Relaxed structures: Al3Y on amorphous Al2O3

The learned potential PET-MAD made the oxide and the electrode by melting and quenching. DFT then relaxed the atoms toward forces of 0.1 eV/Å.

A periodic stack of oxide and electrode (Al102O87Y15), relaxed in r2SCAN:
204
Lattice="10.5 0 0 0 10.5 0 0 0 27.548" pbc="T T T"
O 7.587 8.243 0.241
Al 9.954 3.111 0.41
O 1.82 5.695 0.544
Al 0.183 6.124 0.742
O 6.981 5.552 0.761
O 9.112 1.667 1.131
O 1.221 2.942 1.089
O 4.105 4.381 1.146
O 4.3 1.511 1.173
O 6.568 3.041 1.334
O 9.845 4.664 1.408
O 2.388 9.303 1.378
O 6.67 -0.001 1.523
Al 4.896 10.207 1.457
Al 9.961 0.153 1.581
Al 7.425 1.564 1.66
Al 4.895 2.969 1.94
Al 2.749 5.23 1.918
O 5.474 8.351 1.942
Al 7.218 8.792 1.901
O 0.174 7.511 1.956
O 0.868 0.774 2.315
Al 1.789 8.062 2.44
Al 7.031 5.681 2.543
O 3.038 6.856 2.648
O 8.859 9.604 2.665
O 7.825 7.278 2.785
Al 2.389 0.056 2.948
Al 1.353 2.562 2.858
Al 4.691 7.3 3.129
O 4.156 10.268 3.079
Al 9.601 4.414 3.159
O 2.121 4.298 3.304
Al 9.477 7.574 3.333
O 7.707 1.645 3.397
O 7.874 4.357 3.36
O 5.492 5.749 3.358
O 5.338 3.071 3.654
O 10.371 2.973 3.811
O 9.983 5.924 3.838
O 1.607 9.166 3.843
O 2.449 1.606 3.873
Al 8.184 0.117 4.157
Al 7.163 3.07 4.4
Al 4.969 9.935 4.614
O 4.71 8.176 4.653
O 6.686 10.043 4.712
Al 4.796 4.334 4.825
O 9.789 0.279 4.928
O 9.962 8.042 5.012
Al 2.254 4.778 5.139
O 3.73 5.78 5.225
Al 10.03 2.026 5.345
Al 0.489 9.452 5.252
Al 2.761 1.773 5.63
O 3.36 3.427 5.576
Al 10.01 6.269 5.607
O 3.817 0.232 5.721
O 8.355 2.479 5.706
O 6.299 4.047 5.742
O 0.978 5.476 6.009
Al 4.46 7.153 6.049
O 8.495 5.872 6.217
O 1.039 1.958 6.255
O 1.409 9.735 6.688
Al 7.038 5.312 6.894
O 5.74 6.503 7.018
Al 3.133 9.838 7.177
O 3.787 8.218 7.253
Y 7.048 2.211 7.585
Y 0.912 0.858 8.344
Al 4.058 1.512 8.642
Al 8.53 10.326 8.896
Y 4.902 7.314 9.027
Al 7.666 4.489 9.315
Al 4.981 4.026 9.362
Al 6.027 10.422 9.558
Al 8.043 7.067 9.659
Al 9.164 2.382 9.823
Al 10.166 8.591 9.851
Al 2.333 2.953 10.145
Y 0.059 5.28 10.24
Al 2.146 7.995 10.5
Al 6.561 2.339 10.828
Al 3.146 5.457 10.936
Al 6.49 8.523 11.292
Y 3.589 0.191 11.534
Al 0.585 1.532 11.523
Y 6.48 5.428 11.938
Y 8.43 0.101 12.107
Al 4.286 3.318 12.094
Al 9.205 7.396 12.154
Al 4.321 7.502 12.35
Al 9.028 3.208 12.434
Al 0.714 9.465 12.355
Al 1.275 3.785 12.806
Al 1.136 6.592 12.838
Al 5.607 9.867 13.582
Al 2.633 8.523 13.947
Al 7.399 7.821 13.978
Al 3.095 2.204 14.067
Y 6.403 2.45 14.098
Y 3.269 5.347 14.529
Y 0.177 1.34 14.618
Y 9.535 5.076 14.809
Al 6.248 5.551 14.967
Y 10.23 8.48 15.035
Al 7.878 10.382 15.018
Al 5.004 7.876 15.323
Y 3.65 0.017 15.954
Al 4.614 3.114 16.587
Al 2.306 7.58 16.68
Al 7.266 4.106 16.83
Al 7.843 7.11 16.835
Al 6.698 1.205 17.031
Al 1.774 2.255 17.17
Al 9.35 2.349 17.337
Al 1.531 5.013 17.283
Al 8.756 9.825 17.546
Al 1.009 10.003 17.64
Al 6.035 9.113 17.816
Y 4.847 6.083 17.871
Al 10.375 7.424 17.945
Al 9.363 4.97 18.234
Al 4.468 1.072 18.624
Al 3.422 8.932 18.706
Al 3.277 3.503 18.974
Y 6.762 3.039 19.582
O 3.661 8.307 20.393
O 2.457 3.758 20.598
Al 2.853 5.552 20.572
Al 9.026 4.725 20.785
Al 5.362 8.789 20.814
O 6.903 9.705 21.03
O 7.946 1.999 21.118
O 7.151 4.635 21.07
O 6.394 7.276 21.126
O 9.544 8.206 21.193
O 1.768 6.762 21.401
O 10.224 3.493 21.454
Al 7.881 8.29 21.529
O 0.556 1.223 21.752
Al 1.535 2.853 21.807
Al 5.923 5.696 21.758
Al 7.093 0.695 21.915
O 4.109 5.637 21.944
Al 0.127 7.169 22.033
Al 9.455 1.876 22.141
Al 3.098 7.997 22.11
O 9.612 5.716 22.163
O 4.651 9.011 22.506
O 5.593 1.041 22.733
O 1.912 9.193 22.684
O 8.607 0.362 22.846
O 2.651 1.697 22.817
Al 1.464 0.355 22.955
O 1.688 4.295 23.091
Al 10.395 4.436 23.183
O 7.703 8.25 23.313
Al 4.244 1.874 23.495
O 6.264 5.665 23.541
Al 3.209 5.142 23.575
O 9.893 2.747 23.694
O 4.545 3.599 23.731
O 2.952 7.155 23.761
O 0.227 7.331 23.888
Al 5.196 9.857 24.02
Al 8.418 9.767 24.227
Al 6.631 7.246 24.275
Al 1.528 8.472 24.327
Al 6.074 4.127 24.464
O 0.796 10.284 24.549
O 7.403 2.953 24.562
O 6.782 10.283 24.715
O 9.695 4.985 24.779
O 4.267 0.72 24.894
O 5.233 8.156 24.86
Al 9.462 6.736 25.143
Al 9.186 3.267 25.215
O 9.173 8.646 25.341
Al 7.229 1.344 25.395
O 3.377 5.41 25.353
O 8.918 0.855 25.515
Al 3.8 7.204 25.485
O 7.547 6.64 25.652
O 2.44 8.399 25.929
Al 0.102 0.555 26.037
O 5.785 4.369 26.203
O 0.248 2.505 26.356
O 3.466 2.885 26.57
Al 4.535 1.314 26.712
O 6.236 1.75 26.721
Al 4.118 4.724 26.821
O 1.808 0.613 26.852
O 8.573 3.58 26.887
O 9.961 6.903 26.917
O 4.775 6.647 26.969
Al 9.155 8.498 27.047
Al 1.906 2.356 27.119
Al 6.546 6.858 27.159
Al 2.67 9.61 27.206
O 4.364 10.05 27.287
Al 6.96 3.938 27.431
O 10.09 9.899 27.542

A periodic stack of oxide and electrode (Al102O87Y15), relaxed in r2SCAN:
204
Lattice="10.5 0 0 0 10.5 0 0 0 27.6548" pbc="T T T"
Al 3.168 6.121 0.3
O 6.552 3.788 0.411
Al 6.079 2.092 0.538
O 9.344 4.628 0.476
Al 0.626 0.811 0.574
O 4.321 1.637 0.613
O 6.771 6.261 0.573
O 3.357 4.438 0.744
O 1.977 10.115 0.833
Al 3.803 10.395 0.798
Al 3.036 2.822 0.982
Al 1.369 8.16 1.041
O 1.326 6.31 1.067
Al 5.992 7.819 1.208
O 10.012 8.458 1.331
Al 7.776 4.994 1.367
O 4.359 7.034 1.515
Al 0.008 5.352 1.619
O 5.205 9.638 1.626
O 0.062 1.454 2.181
O 6.493 1.621 2.217
O 9.052 6.221 2.345
O 8.237 9.991 2.514
O 2.79 2.603 2.743
O 2.148 8.216 2.683
Al 8.739 8.164 2.703
Al 6.474 10.343 2.673
O 0.674 4.25 2.817
O 6.887 7.857 2.767
O 7.634 4.319 3.018
Al 3.563 7.139 3.104
Al 9.371 0.625 3.278
Al 1.062 2.547 3.26
Al 6.868 2.81 3.497
O 3.087 5.507 3.499
Al 3.588 3.835 3.852
Al 8.547 5.737 4.072
Al 1.137 8.642 4.066
O 10.358 9.9 4.098
O 8.306 1.841 4.162
O 5.251 3.227 4.346
Al 1.309 5.281 4.306
O 6.07 9.943 4.295
O 8.952 7.607 4.386
O 4.476 7.828 4.523
Al 6.353 7.882 4.541
O 0.879 1.734 4.807
O 10.054 5.086 4.874
O 1.325 7.031 4.85
O 6.936 6.117 4.956
O 2.225 3.903 5.065
O 2.114 9.607 5.141
Al 0.518 0.078 5.777
Al 3.555 8.818 5.751
Al 8.314 2.041 5.983
Al 6.188 10.269 6.018
O 7.139 8.689 6.085
O 6.553 1.546 6.188
Al 1.781 2.538 6.196
Al 5.231 2.846 6.193
Al 8.795 7.95 6.177
O 8.337 3.79 6.348
O 3.617 2.168 6.435
O 9.487 0.879 6.527
O 10.408 8.692 6.506
Al 7.179 5.257 6.572
Al 1.152 7.406 6.643
O 4.499 10.066 6.551
Al 9.928 4.792 6.65
O 5.692 4.368 6.94
O 8.684 6.265 6.859
O 2.817 7.86 7.046
O 1.597 0.829 7.114
O 0.522 3.348 7.265
O 0.727 5.881 7.319
Al 3.411 0.723 7.607
Y 10.36 1.407 8.615
Al 3.506 7.566 8.727
Y 1.54 4.736 9.041
Y 5.213 5.006 9.142
Al 6.247 7.955 9.065
Al 6.414 2.002 9.367
Al 8.149 6.253 9.435
Al 7.612 10.251 9.552
Al 3.732 2.42 9.653
Al 9.49 8.484 9.707
Al 8.308 3.756 10.149
Al 1.484 9.024 10.325
Y 4.565 9.992 10.453
Al 2.688 6.855 11.119
Al 1.9 1.174 11.159
Al 0.089 3.12 11.25
Al 5.984 3.358 11.631
Al 3.171 4.26 11.644
Al 7.326 8.426 11.604
Al 7.104 5.652 12.026
Al 6.952 0.94 12.058
Y 10.236 6.583 12.056
Y 9.796 10.393 12.218
Al 4.123 1.642 12.534
Al 4.872 7.308 12.525
Y 2.338 9.433 13.501
Al 5.408 9.758 13.456
Y 8.518 3.222 13.581
Al 2.386 6.12 13.779
Y 1.578 3.018 13.855
Y 4.977 4.505 14.265
Y 7.416 7.366 14.512
Al 8.008 0.035 14.734
Al 10.126 8.582 14.802
Al 10.313 5.698 15.044
Al 3.818 1.179 15.082
Al 4.253 7.625 15.147
Al 10.498 0.798 15.211
Al 6.246 1.953 15.332
Al 5.843 9.749 16.038
Al 10.296 3.272 16.193
Al 7.825 4.679 16.151
Al 1.529 7.655 16.463
Al 3.316 5.63 16.681
Al 2.68 3.089 16.824
Al 2.279 0.233 16.936
Al 5.976 6.483 17.166
Al 9.001 7.003 17.157
Al 5.49 3.689 17.345
Y 8.144 1.821 17.626
Al 4.817 1.047 17.707
Y 10.174 9.61 17.995
Y 3.877 8.49 18.202
Al 7.12 8.861 18.19
Y 0.749 5.175 18.339
Al 0.806 1.972 18.417
Al 7.706 4.623 18.838
Al 6.185 2.525 19.709
Al 5.836 6.011 19.913
Al 7.589 0.195 20.031
O 1.043 2.322 20.218
O 3.868 8.869 20.405
O 0.996 5.009 20.492
Al 10.46 0.99 20.735
O 4.46 5.454 20.794
Al 5.677 8.957 20.772
O 6.559 7.36 20.892
O 0.871 9.838 20.954
O 9.049 10.415 21.07
O 5.417 2.808 21.279
Al 2.435 9.135 21.398
O 9.755 7.33 21.497
Al 1.022 3.504 21.628
Al 0.671 6.273 21.652
Al 4.251 4.134 21.829
Al 7.938 7.158 22.006
Al 9.846 9.101 21.976
O 1.979 7.489 22.068
O 10.185 2.082 22.294
O 2.704 3.264 22.3
O 7.206 0.998 22.504
O 5.641 9.38 22.476
Al 6.023 2.308 22.93
O 0.5 4.934 22.875
O 7.608 5.798 22.916
O 8.248 8.69 22.858
O 2.828 10.123 22.851
Al 8.677 1.775 23.234
O 4.933 3.716 23.472
O 0.173 9.545 23.519
Al 7.18 9.948 23.453
O 4.668 1.251 23.716
O 7.58 3.101 23.675
Al 2.683 7.169 23.691
Al 4.52 9.919 23.684
Al 3.429 2.535 23.826
O 3.489 5.71 23.795
Al 1.539 0.096 23.98
Al 7.605 4.775 24.241
O 1.848 1.742 24.519
Al 0.3 5.416 24.529
O 3.668 8.428 24.514
O 8.528 0.526 24.561
O 1.05 7.035 24.568
O 6.074 9.759 24.846
Al 4.457 4.856 24.938
Al 0.218 8.557 25.023
O 9.124 5.152 25.145
O 3.447 3.402 25.443
O 6.274 4.88 25.421
O 1.568 9.678 25.546
Al 1.84 2.885 25.927
O 0.872 4.362 25.871
O 9.52 8.207 26.148
Al 3.043 8.855 26.098
Al 8.57 1.083 26.23
O 9.418 2.527 26.224
Al 9.682 4.149 26.489
O 4.341 5.858 26.565
Al 6.11 9.912 26.556
O 4.33 9.814 26.845
O 6.872 1.017 26.982
Al 5.891 5.2 27.111
O 2.509 7.762 27.316
O 9.618 0.17 27.418
O 1.652 2.189 27.586
O 7.12 8.844 27.628
Al 8.981 8.968 27.566

A periodic stack of oxide and electrode (Al102O87Y15), relaxed in r2SCAN:
204
Lattice="10.5 0 0 0 10.5 0 0 0 27.7695" pbc="T T T"
O 4.384 5.617 0.013
O 0.087 7.612 0.046
O 6.227 0.084 0.234
O 7.223 4.335 0.265
Al 6.163 8.876 0.255
Al 5.525 4.36 0.514
O 0.79 1.897 0.603
Al 1.094 3.65 0.632
O 7.876 8.419 0.69
Al 2.813 5.64 0.843
Al 6.131 1.582 0.999
O 0.847 9.837 1.142
O 4.762 8.376 1.154
Al 8.373 3.731 1.387
O 10.124 4.237 1.46
O 2.632 3.965 1.584
O 7.838 2.004 1.66
Al 0.678 8.129 1.793
O 1.957 6.782 1.884
Al 1.175 0.844 2.023
O 5.27 4.373 2.333
O 9.613 7.247 2.409
Al 8.045 8.054 2.423
O 5.116 1.751 2.451
O 2.716 1.265 2.687
Al 3.784 3.09 2.683
O 8.193 4.816 2.814
Al 9.859 5.504 2.787
O 6.567 7.092 2.765
Al 4.942 7.898 2.794
Al 8.533 0.927 2.926
O 10.321 1.013 3.118
Al 6.535 5.339 3.193
O 7.993 9.696 3.174
Al 4.185 0.497 3.283
O 1.206 8.418 3.617
O 3.975 6.721 3.68
Al 2.082 6.792 3.699
O 4.793 9.39 3.731
O 0.624 5.626 3.993
O 3.272 3.341 4.411
O 8.37 1.621 4.515
O 4.509 0.95 4.934
O 6.69 5.278 4.912
Al 10.316 1.102 4.951
Al 8.045 9.387 5.015
O 8.067 7.687 5.104
Al 0.672 9.064 5.213
O 9.642 9.979 5.34
O 1.486 0.155 5.439
O 2.317 6.589 5.449
Al 4.038 6.521 5.55
O 0.325 2.647 5.566
Al 5.036 9.798 5.573
Al 4.332 2.51 5.658
Al 1.936 3.382 5.732
O 6.79 10.364 5.827
Al 0.629 5.997 5.879
Al 7.964 6.164 5.881
Al 7.375 1.645 5.959
O 6.024 2.83 6.077
O 9.429 5.226 6.084
O 4.877 7.989 6.125
O 4.356 4.968 6.296
Al 6.007 4.583 6.402
O 0.392 7.756 6.38
O 2.951 2.295 6.745
O 1.203 4.565 6.779
Al 2.421 0.533 6.972
Al 9.957 3.632 6.969
O 3.944 10.097 6.982
O 8.61 2.231 7.079
O 7.043 5.641 7.323
Al 4.205 8.517 7.821
Al 1.089 8.159 8.072
Al 0.863 0.083 8.902
Y 8.684 1.228 9.111
Y 7.254 6.059 9.424
Al 5.712 1.528 9.586
Al 10.354 6.573 9.682
Y 2.333 2.571 9.772
Al 6.207 9.283 9.839
Al 9.821 3.99 9.862
Y 3.227 7.025 10.182
Al 8.634 8.514 10.862
Al 7.433 3.235 10.972
Al 2.094 9.773 10.983
Al 1.219 4.948 11.409
Al 5.236 4.932 11.444
Al 4.721 2.092 11.889
Al 0.673 7.727 11.91
Al 6.261 7.614 11.954
Al 4.456 9.674 12.082
Al 10.214 10.328 12.188
Al 8.196 5.515 12.342
Y 7.256 0.353 12.648
Al 2.242 1.294 12.651
Y 9.895 2.958 13.123
Al 3.681 6.932 13.097
Al 6.569 3.307 13.487
Y 3.143 3.988 13.583
Al 0.83 5.957 13.87
Y 8.789 7.938 14.117
Al 6.075 5.946 14.159
Al 5.4 8.607 14.464
Y 1.796 9.1 14.499
Al 9.67 0.285 14.854
Y 4.612 1.123 14.933
Al 1.504 1.635 15.18
Al 8.54 4.916 15.193
Al 7.767 2.175 15.581
Al 0.796 4.095 15.881
Al 5.673 3.999 15.961
Y 3.498 6.36 16.018
Al 7.197 10.063 16.036
Al 0.22 6.686 16.402
Al 3.276 3.173 16.871
Y 6.891 7.061 16.91
Al 4.696 9.299 17.047
Al 9.623 9.058 17.147
Al 2.603 0.338 17.295
Al 7.663 4.315 17.83
Al 8.836 1.105 17.944
Al 0.876 2.166 17.87
Al 1.865 8.252 17.886
Y 5.79 1.736 18.292
Al 5.036 4.826 18.418
Y 1.73 5.132 18.687
Al 9.309 6.573 18.747
Al 4.42 7.445 18.823
Al 9.745 3.547 19.118
Y 7.546 9.239 19.479
Al 7.596 4.096 20.547
O 4.215 7.913 20.637
O 5.904 10.394 20.741
O 9.178 3.226 20.835
O 2.2 5.279 20.876
Al 2.766 6.938 21.062
O 6.293 2.871 21.155
Al 9.087 6.92 21.34
O 1.338 7.928 21.296
Al 4.596 9.428 21.497
O 3.049 10.428 21.505
O 1.263 2.538 21.563
O 8.475 8.649 21.558
O 0.129 0.213 21.658
Al 6.644 1.195 21.714
O 7.88 5.539 21.701
Al 1.471 9.587 21.719
Al 10.028 2.039 21.857
O 3.664 2.949 21.931
Al 2.173 3.993 22.001
O 8.341 1.035 22.067
Al 2.635 1.525 22.15
Al 9.148 10.012 22.415
Al 5.215 3.613 22.482
O 5.304 5.374 22.577
O 2.952 6.826 22.884
O 10.039 6.873 22.925
O 4.898 8.805 23.144
O 5.779 0.944 23.244
Al 7.071 5.37 23.282
Al 1.28 7.391 23.274
O 7.002 3.511 23.467
Al 4.667 6.861 23.49
O 1.381 9.14 23.457
O 10.092 2.721 23.602
O 2.009 1.185 23.774
O 2.021 4.105 23.798
O 6.512 6.877 24.063
O 9.541 10.197 24.141
Al 8.576 3.253 24.296
O 4.773 3.382 24.288
O 8.596 5.045 24.504
Al 5.24 10.009 24.534
Al 6.023 2.138 24.584
Al 1.273 2.597 24.646
Al 9.616 6.457 24.596
Al 0.838 10.428 24.558
Al 3.437 4.319 24.912
O 0.821 6.691 25.031
O 4.09 6.003 25.102
O 6.987 9.637 25.083
O 7.765 1.902 25.23
Al 7.073 7.883 25.336
Al 8.419 0.235 25.431
O 4.962 1.04 25.537
O 0.455 1.417 25.712
O 8.768 7.592 25.728
O 4.251 8.91 25.655
O 2.728 3.039 25.986
O 1.245 9.544 26.067
Al 4.399 7.04 26.542
Al 3.845 1.783 26.685
Al 1.201 6.792 26.735
O 6.095 7.578 26.749
Al 2.889 9.337 26.663
O 9.316 10.226 26.899
O 2.753 7.551 27.131
Al 0.666 0.417 27.206
O 2.882 0.468 27.334
Al 9.191 8.493 27.261
O 1.506 5.167 27.437
O 5.038 2.693 27.76

A periodic stack of oxide and electrode (Al102O87Y15), relaxed in r2SCAN:
204
Lattice="10.5 0 0 0 10.5 0 0 0 27.9643" pbc="T T T"
O 1.813 1.922 0.008
O 7.994 9.925 0.146
O 4.52 3.113 0.193
Al 3.641 1.582 0.313
O 5.624 7.784 0.45
O 5.007 0.22 0.631
Al 9.263 5.66 0.592
Al 2.061 5.756 0.667
Al 4.374 9.067 0.723
O 7.082 2.013 0.834
Al 6.103 3.498 0.835
O 8.619 3.961 0.846
Al 9.875 9.943 0.898
O 1.257 10.022 0.889
Al 6.743 0.295 0.993
O 0.39 5.38 1.124
O 9.809 1.182 1.204
O 8.154 6.79 1.17
O 2.272 7.44 1.21
Al 1.222 1.238 1.643
Al 6.512 6.671 1.601
Al 8.694 2.408 1.809
O 5.665 5.043 1.779
O 3.083 1.652 2.136
O 2.526 4.88 2.214
O 9.631 9.053 2.367
O 4.009 9.123 2.485
O 6.817 9.963 2.628
O 0.55 2.779 2.654
Al 0.763 4.535 2.735
Al 4.161 5.017 2.842
Al 2.845 7.804 2.842
Al 8.081 8.656 3.108
O 7.761 2.349 3.244
O 6.766 7.392 3.207
O 1.002 0.321 3.408
O 4.137 6.679 3.447
Al 5.239 9.94 3.529
Al 3.636 2.205 3.723
O 1.511 7.946 3.911
Al 0.227 9.279 3.928
O 5.07 1.14 4.021
O 10.138 4.968 3.953
O 4.462 3.805 4.062
Al 0.675 1.845 4.215
Al 6.771 1.773 4.503
Al 5.524 7.221 4.462
O 9.041 8.716 4.592
O 2.227 2.579 4.827
O 5.376 8.896 4.941
O 9.798 1.615 5.127
O 1.83 5.554 5.271
O 5.872 5.934 5.562
O 7.274 0.549 5.685
O 6.516 3.056 5.668
Al 10.184 5.176 5.672
Al 1.6 7.329 5.701
Al 5.228 4.266 5.804
O 0.688 9.1 5.865
Al 2.23 4.021 6.005
Al 9.377 8.313 6.271
Al 8.879 0.927 6.364
O 8.508 4.995 6.385
O 10.424 6.805 6.465
O 7.74 7.708 6.697
O 3.791 4.056 6.803
O 0.613 4.019 6.9
Y 6.391 9.44 6.945
Al 7.664 3.551 6.955
Al 7.124 6.098 6.994
O 9.239 9.9 7.169
O 0.872 1.223 7.501
O 8.78 2.327 7.495
Al 0.635 10.009 7.451
O 6.32 4.546 7.598
Al 3.285 7.863 7.701
Al 0.043 2.654 8.047
Y 0.503 5.936 8.781
Y 4.569 4.658 9
Al 5.459 7.666 9.247
Y 3.295 10.43 9.303
Al 0.564 9.019 9.9
Al 6.299 0.016 10.019
Al 8.219 4.893 10.2
Al 3.055 7.262 10.308
Al 2.71 2.717 10.445
Al 9.069 0.24 10.629
Y 8.244 7.904 10.553
Al 10.448 3.295 10.693
Al 1.123 0.787 11.325
Al 2.043 5.064 11.387
Al 6.081 6.009 11.541
Al 6.91 3.017 11.659
Al 0.595 7.176 11.791
Al 5.202 8.694 11.778
Al 2.518 9.209 12.172
Al 4.35 4.055 12.269
Y 4.478 1.085 12.477
Al 9.506 1.826 12.732
Al 7.305 10.396 12.669
Y 9.296 5.125 13.138
Y 1.761 2.9 13.531
Y 3.347 6.681 13.746
Al 7.249 7.491 13.67
Y 10.043 9.127 13.74
Al 6.297 4.971 14.042
Y 7.484 2.27 14.906
Al 2.434 10.357 14.943
Y 5.474 9.674 15.018
Al 0.053 1.081 15.309
Al 4.221 2.028 15.518
Al 0.017 3.86 15.699
Al 0.659 6.596 15.757
Al 2.751 4.559 16.034
Al 5.644 6.947 16.027
Al 8.165 5.022 16.216
Al 8.451 10.299 16.267
Al 8.739 7.648 16.364
Al 5.502 4.345 16.496
Al 2.913 8.014 16.508
Al 1.793 1.964 17.128
Al 3.59 0.082 17.537
Al 6.236 0.802 17.583
Al 9.609 2.083 17.576
Al 1.115 4.35 18.213
Al 3.935 6.167 18.208
Al 5.226 8.602 18.218
Al 7.273 3.135 18.309
Y 0.409 9.571 18.383
Al 7.784 9.087 18.52
Y 4.132 3.17 18.775
Y 7.024 6.157 18.892
Al 8.536 0.776 19.527
O 8.977 5.845 19.818
Al 1.127 1.601 20.014
Al 9.953 4.433 20.43
O 0.52 8.341 20.5
Al 9.821 7.059 20.72
O 4.159 4.028 20.88
Al 4.672 5.758 20.872
O 0.087 2.761 21.006
O 8.501 0.86 21.431
O 2.488 1.502 21.397
O 0.405 5.694 21.376
O 6.347 6.027 21.632
O 8.537 7.963 21.617
O 8.582 4.024 21.771
Al 3.217 3.041 21.909
Al 9.196 2.386 22.018
O 3.484 6.511 22.051
Al 1.136 8.771 22.077
Al 8.744 9.702 22.103
O 2.795 9.342 22.262
Al 1.849 5.801 22.367
Al 3.405 0.495 22.622
Al 7.312 4.874 22.675
Al 7.047 7.577 22.658
O 2.235 4.098 22.905
O 10.378 9.726 22.934
O 4.226 2.111 23.017
Al 3.711 7.988 23.145
O 1.306 7.322 23.188
O 5.453 8.219 23.153
O 7.513 9.409 23.331
O 6.58 3.717 23.684
O 7.776 6.29 23.747
O 9.455 2.188 23.757
O 4.269 10.375 24.04
Al 5.445 2.575 24.232
Al 5.993 9.813 24.186
O 6.56 1.174 24.646
Al 2.638 3.952 24.655
O 10.225 5.229 24.657
Al 10.411 9.601 24.725
Al 10.185 3.454 24.868
O 2.409 5.658 24.857
Al 0.893 6.681 24.922
O 3.281 8.116 24.881
Al 8.291 1.424 24.956
O 9.992 7.851 25.015
Al 8.765 6.488 25.23
O 1.349 2.866 25.297
O 4.257 3.552 25.291
O 1.285 10.392 25.46
O 8.97 10.36 25.489
Al 3.752 9.73 25.72
O 5.563 9.228 25.868
O 8.885 2.791 26.008
O 4.997 6.29 26.13
Al 3.218 6.736 26.095
O 7.677 7.671 26.172
Al 1.814 1.361 26.299
O 3.522 0.896 26.477
Al 5.976 7.663 26.588
O 1.493 7.113 26.653
Al 8.624 9.053 26.724
Al 4.688 4.494 26.796
O 8.941 5.486 26.786
Al 8.153 3.941 27.067
O 6.456 4.234 27.182
O 3.287 8.857 27.313
O 3.194 5.32 27.398
O 10.158 8.759 27.528
Al 1.491 8.56 27.82
